Relaxed structures from a DFT study of an O vacancy near the interface of amorphous Al2O3 on amorphous SiO2

They can include metastable forms and reference structures, such as a clean host or a free molecule. Learned potentials proposed many of the starting structures, and made any amorphous part.

A periodic cell (Al104O295Si70), relaxed in HSE06:
469
Lattice="11 11 0 -11 11 0 0 0 24.3453" pbc="T T T"
Al 2.372 8.475 0.031
Al -8.842 8.859 0.019
Al 2.477 2.9 0.123
Al -5.632 12.049 0.102
Al 5.407 11.993 0.098
Al 2.485 13.861 0.102
O 2.889 6.351 0.219
O 0.973 2.024 0.312
Si 7.154 7.32 0.256
Si -3.948 7.452 0.286
O 4.168 8.76 0.342
O -7.015 8.918 0.282
O 0.948 12.994 0.28
O 3.014 17.124 0.33
Si -2.166 5.213 0.423
O 4.086 13.115 0.443
Si -2.054 15.956 0.42
O -6.931 13.182 0.481
O 2.344 10.358 0.575
Al -5.011 15.796 0.615
Al 5.946 15.833 0.602
O -8.804 10.552 0.676
Al 0.811 11.261 0.744
Al -0.497 2.888 0.843
Al -0.581 13.877 0.811
Al -10.472 11.371 0.88
O -3.392 4.39 1.152
O 6.061 6.516 1.2
O -4.995 6.556 1.2
Al -1.181 7.802 1.216
O 8.113 8.238 1.239
O -1.587 12.553 1.182
O -3.389 15.305 1.207
Al -1.139 18.67 1.21
O -1.322 1.409 1.251
O -2.945 8.337 1.253
O -1.491 6.083 1.645
Al 3.803 10.076 1.58
Al -7.295 10.196 1.593
O -1.426 16.959 1.618
O 1.831 19.094 1.598
O 1.866 8.048 1.679
O -5.888 11.245 1.716
O 5.153 11.205 1.716
O 2.597 3.653 1.764
O 2.614 14.537 1.756
Al 2.38 6.369 1.934
Al 2.386 17.423 1.911
Al 4.171 13.872 2.139
O -5.606 15.105 2.105
O 5.408 15.068 2.073
Al -6.86 13.939 2.174
O -0.13 3.578 2.411
O -0.08 14.547 2.369
O 0.602 10.899 2.498
O -0.489 8.548 2.588
O -10.498 10.857 2.608
Al 8.556 12.227 2.573
Al -2.516 12.285 2.581
O -0.488 19.463 2.581
O 7.526 10.81 2.739
Al -3.602 9.113 2.843
Al 7.437 9.059 2.808
O -3.533 10.856 2.778
O 1.168 5.556 2.896
Al -5.601 6.802 2.942
Al 5.433 6.767 2.925
Al 1.244 9.225 2.865
O 1.209 16.543 2.888
Al 1.208 20.208 2.873
Al -3.895 4.112 2.992
Al -0.707 5.189 2.979
O 5.832 8.443 2.963
O -5.19 8.468 2.982
O 7.123 13.253 3.034
Al -3.884 15.112 3.025
Al -0.674 16.133 2.997
O -3.937 13.276 3.132
Al 1.492 3.707 3.181
O 3.675 6.457 3.192
O -7.978 9.924 3.175
O 3.064 9.916 3.16
Al 5.954 11.85 3.236
Al 1.536 14.691 3.157
O 3.648 17.522 3.214
Al -5.098 11.877 3.264
O -6.626 12.987 3.632
O 4.424 12.964 3.622
O -2.273 4.425 3.683
O -2.242 15.373 3.707
O 1.623 2.019 3.894
O -4.679 5.604 3.923
Al 0.308 11.899 3.925
O 1.635 13.021 3.928
O -4.645 16.603 3.942
Al 0.293 0.9 4.006
O -1.413 12.369 3.969
O 9.567 12.363 4.017
O -2.606 8.411 4.084
O -2.598 19.387 4.09
O -0.832 6.28 4.329
Al -0.806 8.01 4.328
O -0.814 17.248 4.332
Al -0.808 18.976 4.331
O 2.726 4.092 4.43
O 2.775 15.085 4.404
O 0.978 8.566 4.5
O 0.96 19.561 4.511
Al -7.165 10.312 4.682
Al 3.872 10.312 4.667
O 5.57 10.831 4.662
O -5.477 10.85 4.682
Al 3.038 5.767 4.783
Al 3.021 16.77 4.771
Al -7.88 13.358 4.989
Al 3.154 13.355 4.978
Al -1.89 5.201 5.338
O -0.14 3.27 5.45
O 0.243 10.902 5.446
Al -1.609 13.39 5.407
O -0.16 14.354 5.407
Al -1.861 16.18 5.355
Al -1.621 2.361 5.467
O -10.768 10.902 5.51
O -7.457 8.828 5.612
O 3.569 8.825 5.599
O 2.998 11.545 5.595
O -8.039 11.552 5.606
O 4.406 5.709 5.825
Al -4.799 5.949 5.752
Al -3.118 8.224 5.791
Al 7.891 8.209 5.797
O 4.387 16.729 5.829
Al -4.778 16.939 5.767
O -3.017 6.399 5.992
Al 1.883 8.349 5.952
O -2.999 17.386 5.998
Al 1.86 19.341 5.967
O -2.639 3.662 6.065
O 2 6.609 6.116
O -4.906 7.741 6.147
O -3.035 10.049 6.1
O 7.977 10.031 6.11
O -2.638 14.653 6.078
O 1.983 17.602 6.119
O 6.108 7.73 6.168
O -1.169 8.352 6.176
Al -4.507 11.038 6.223
Al 6.515 11.034 6.214
O -1.165 19.335 6.193
Al -1.314 10.438 6.43
Al 9.687 10.416 6.473
Al -9.411 11.154 6.623
Al 1.593 11.163 6.574
O -4.447 12.672 6.614
O 6.573 12.678 6.569
O -0.716 5.48 6.715
O -1.503 12.242 6.726
O -7.495 13.978 6.684
O 3.516 13.977 6.677
O -0.707 16.487 6.743
O 9.462 12.221 6.786
Al -6.28 8.536 6.878
Al 4.735 8.544 6.877
Al -0.037 3.929 7.039
Al -0.032 14.93 7.03
O -4.909 15.597 7.027
O 6.082 15.601 7.007
Al -3.9 14.171 7.165
Al 7.091 14.178 7.151
Al 4.333 4.552 7.27
O 1.694 9.524 7.337
O -5.407 10.001 7.258
O 5.606 10.011 7.257
Al 4.325 15.56 7.265
O -9.311 9.511 7.363
Al -1.189 6.912 7.609
Al -1.186 17.917 7.626
O 1.26 1.462 7.727
O 1.531 4.244 7.687
O 1.263 12.463 7.692
O 1.537 15.239 7.68
Al 1.836 5.954 7.829
Al 1.829 16.951 7.832
O -0.892 10.487 8.171
O 10.126 10.472 8.209
Al 2.509 13.816 8.242
Al 2.505 2.822 8.252
O 3.534 5.873 8.33
Al -0.495 12.315 8.322
O 3.527 16.872 8.337
Al -0.501 1.313 8.353
O -0.885 3.111 8.387
O -0.881 14.108 8.375
O 0.457 6.96 8.454
O -2.245 8.119 8.508
O -7.005 8.745 8.516
O 3.999 8.755 8.507
O 0.463 17.966 8.468
O -2.238 19.121 8.532
O -2.292 5.701 8.746
O -2.292 16.7 8.756
Al -8.568 9.376 9.022
Al 2.433 9.388 9.002
Al -5.298 9.6 8.997
Al 5.712 9.608 8.997
O -3.646 14.303 8.962
O 7.342 14.304 8.951
O -6.751 14.621 8.974
O 4.248 14.617 8.97
Al -2.075 9.714 9.212
Al 8.934 9.709 9.249
Al -2.038 4.053 9.343
O -3.689 10.383 9.318
O 7.321 10.386 9.333
Al -2.026 15.051 9.342
Al -3.256 7.004 9.412
Al -3.26 18.001 9.417
O -4.781 7.914 9.627
O 6.218 7.919 9.627
O -5.951 11.104 9.719
O 5.057 11.113 9.717
Al 5.818 14.646 9.84
Al -5.175 14.651 9.839
O 1.931 2.727 9.944
O 1.927 13.725 9.934
O -8.578 10.852 9.972
O 2.426 10.859 9.957
Al 3.714 5.336 10.12
Al 3.709 16.333 10.127
O -0.171 1.034 10.188
O 1.756 5.452 10.176
Al 0.679 6.875 10.234
O -0.17 12.027 10.162
O 1.753 16.447 10.182
Al 0.681 17.872 10.245
O 1.896 8.208 10.289
O 1.897 19.203 10.311
O -5.387 16.292 10.391
O 5.609 16.286 10.397
Al -4.339 11.635 10.512
Al 6.665 11.637 10.524
O -1.481 9.865 10.817
Al -9.421 12.238 10.815
Al 1.575 12.235 10.802
O -1.256 4.156 10.893
O 9.519 9.872 10.856
O -2.713 12.214 10.905
O 8.288 12.22 10.927
O -1.227 15.155 10.888
O -3.22 6.742 11.141
O 4.003 6.867 11.11
Al -6.981 10.82 11.111
Al 4.018 10.824 11.101
O -5.086 13.403 11.106
O 5.919 13.404 11.111
O -3.223 17.744 11.145
O 4.005 17.863 11.12
Al -5.141 6.962 11.225
Al 5.856 6.966 11.223
O -0.681 7.248 11.179
Si -1.353 11.41 11.186
Si 9.648 11.418 11.217
O -0.681 18.249 11.187
Al 1.532 3.956 11.279
Al 1.52 14.95 11.278
Si 2.929 7.977 11.604
Si 2.934 18.973 11.622
O 3.332 4.151 11.681
O 3.323 15.141 11.683
O -7.313 9.314 11.876
O 3.685 9.316 11.861
O -5.196 10.914 11.942
O 5.799 10.912 11.943
Si -1.944 7.07 12.147
O -7.916 11.975 12.065
O 3.076 11.97 12.059
O 0.946 2.365 12.192
O 0.935 13.355 12.182
O -3.408 14.972 12.236
Si -1.946 18.067 12.15
O -3.419 3.977 12.272
Si -1.838 4.286 12.395
Si -1.828 15.282 12.385
O 0.916 4.946 12.606
Si 6.43 13.947 12.612
Si -4.563 13.954 12.599
O 0.913 15.94 12.614
O -0.823 11.614 12.697
O 10.184 11.631 12.725
O 1.998 7.369 12.753
O -4.982 7.749 12.794
O 6.012 7.749 12.793
O 2.004 18.362 12.77
O -1.738 5.749 13.047
O -1.739 16.742 13.046
O -2.42 8.239 13.152
O -2.422 19.234 13.155
Si -0.207 2.015 13.316
Si 3.714 4.024 13.275
Si -0.221 12.995 13.301
O 5.301 14.843 13.343
O -5.683 14.861 13.333
Si 3.7 15.009 13.279
O -1.262 3.2 13.409
O -1.269 14.186 13.399
Si -4.909 11.238 13.5
Si 6.08 11.23 13.504
O -4.145 12.682 13.509
O 6.846 12.672 13.518
Si 1.657 5.981 13.558
Si 1.657 16.972 13.569
Si -7.757 12.103 13.696
Si 3.229 12.089 13.691
Si -3.918 8.402 13.803
Si 7.079 8.396 13.801
O 3.088 5.311 14.035
O -7.878 13.687 13.996
O 3.1 13.672 13.996
O 3.083 16.296 14.044
O -4.108 10.008 14.116
O 6.88 9.999 14.121
O -6.347 11.496 14.186
O 4.639 11.485 14.184
O -8.868 11.205 14.43
O 2.116 11.185 14.419
O 0.711 6.414 14.769
O 0.148 12.722 14.84
O 0.719 17.41 14.785
O 0.18 1.761 14.854
O -3.972 7.733 15.273
O 7.033 7.712 15.264
Si -9.924 11.638 15.579
Si 1.064 11.62 15.572
O 0.233 21.399 16.126
Si 0.025 6.506 16.206
O 0.247 10.381 16.157
Si 0.031 17.524 16.218
O -1.167 5.431 16.431
O -1.157 16.445 16.441
O -0.598 7.981 16.452
O -0.591 18.998 16.459
O -9.117 12.289 16.794
O 1.876 12.312 16.759
Si -4.12 7.827 16.871
Si 6.881 7.816 16.86
O 1.178 6.224 17.286
O -5.565 7.237 17.293
O 5.43 7.232 17.271
Si -0.285 9.335 17.267
O -3.9 9.402 17.339
O 7.104 9.391 17.316
O 1.172 17.263 17.317
Si -0.275 20.363 17.255
O -3.158 6.723 17.555
O -2.784 12.166 17.61
O 8.17 12.166 17.576
O -3.162 17.716 17.56
O 1.69 3.683 17.734
Si -2.127 5.506 17.74
O 1.688 14.71 17.687
Si -2.124 16.506 17.744
O -2.777 4.001 17.918
O -7.78 8.234 17.913
O 3.203 8.21 17.899
O -2.756 14.995 17.914
O 9.463 9.963 18.043
Si 1.896 2.149 18.136
O -1.54 9.941 18.061
Si -3.011 10.574 18.092
Si 7.982 10.571 18.064
Si 1.883 13.177 18.096
Si 1.882 5.186 18.277
O 3.45 5.603 18.291
Si -6.761 7.04 18.324
Si 4.238 7.03 18.304
Si 1.879 16.197 18.277
O 3.444 16.615 18.296
O 0.755 9.004 18.442
O 0.781 20.075 18.425
Si 8.04 13.508 18.55
Si -2.947 13.516 18.566
O 3.308 12.988 18.841
O -7.675 12.963 18.872
O -1.224 6.028 18.988
Si -8.734 8.96 18.982
Si 2.256 8.956 18.96
O -1.24 17.007 19.011
O 2.761 10.457 19.133
O 0.766 12.591 19.142
O 0.788 1.554 19.184
O -8.184 10.431 19.25
O -4.448 13.299 19.163
O 6.558 13.288 19.198
O 7.312 10.771 19.538
O -3.69 10.793 19.562
O 1.14 5.23 19.725
O 1.127 16.19 19.721
O -1.907 2.415 19.803
O -6.285 7.204 19.88
O 4.726 7.215 19.854
Si -7.608 11.748 19.942
Si 3.367 11.738 19.868
O -1.936 13.451 19.865
Si -4.606 12.01 20.149
Si 6.369 11.962 20.128
O 4.87 11.42 20.222
Si -0.311 5.712 20.286
O 2.374 8.132 20.35
O -6.101 11.485 20.328
Si -0.308 16.699 20.294
O 2.341 19.069 20.333
Si 0.827 1.317 20.803
Si 0.82 12.345 20.759
O -1.253 4.667 21.073
Si -7.334 7.508 21.088
Si 3.689 7.513 21.07
O 2.387 12.084 21.134
O -1.25 15.69 21.142
Si -1.359 3.092 21.181
O -8.598 12.124 21.191
Si -1.325 14.107 21.223
O -0.115 11.171 21.326
O -0.041 0.087 21.36
O -0.007 6.806 21.399
O 0.025 17.819 21.37
O 0.155 2.604 21.491
O 0.216 13.665 21.451
O 6.673 12.365 21.633
O -4.222 12.513 21.606
O 3.383 6.205 21.948
O 4.339 8.625 22.045
O -6.703 8.692 21.992
O 3.382 17.231 22.012
O -1.067 8.96 22.086
O -1.116 19.921 22.122
O -2.312 2.731 22.427
Si 0.008 7.861 22.605
Si 10.08 10.445 22.573
Si -0.938 10.485 22.554
O -2.159 13.713 22.561
Si 0.006 18.845 22.593
O -2.408 11.114 22.772
O 8.646 11.143 22.767
Si -3.215 12.502 22.846
Si 7.751 12.475 22.804
O 1.51 8.362 22.918
O 1.491 19.425 22.875
O 2.533 15.014 23.204
O 2.484 4.086 23.257
Si 3.434 5.372 23.329
Si -6.032 9.231 23.324
O -5.865 10.799 23.309
Si 3.476 16.31 23.342
Si 5.097 9.12 23.35
O 5.245 10.686 23.359
O 6.467 8.271 23.528
O 5.027 15.841 23.538
O -4.66 8.409 23.595
O -6.043 15.899 23.625
O -3.059 6.289 23.898
O -2.993 17.105 23.919
O -0.537 7.377 24.048
O -0.212 10.485 23.979
O -0.47 18.306 24.034
O -0.2 21.405 24.01
O -1.087 4.205 24.229
O 6.951 12.717 24.182
O -4.102 12.772 24.162
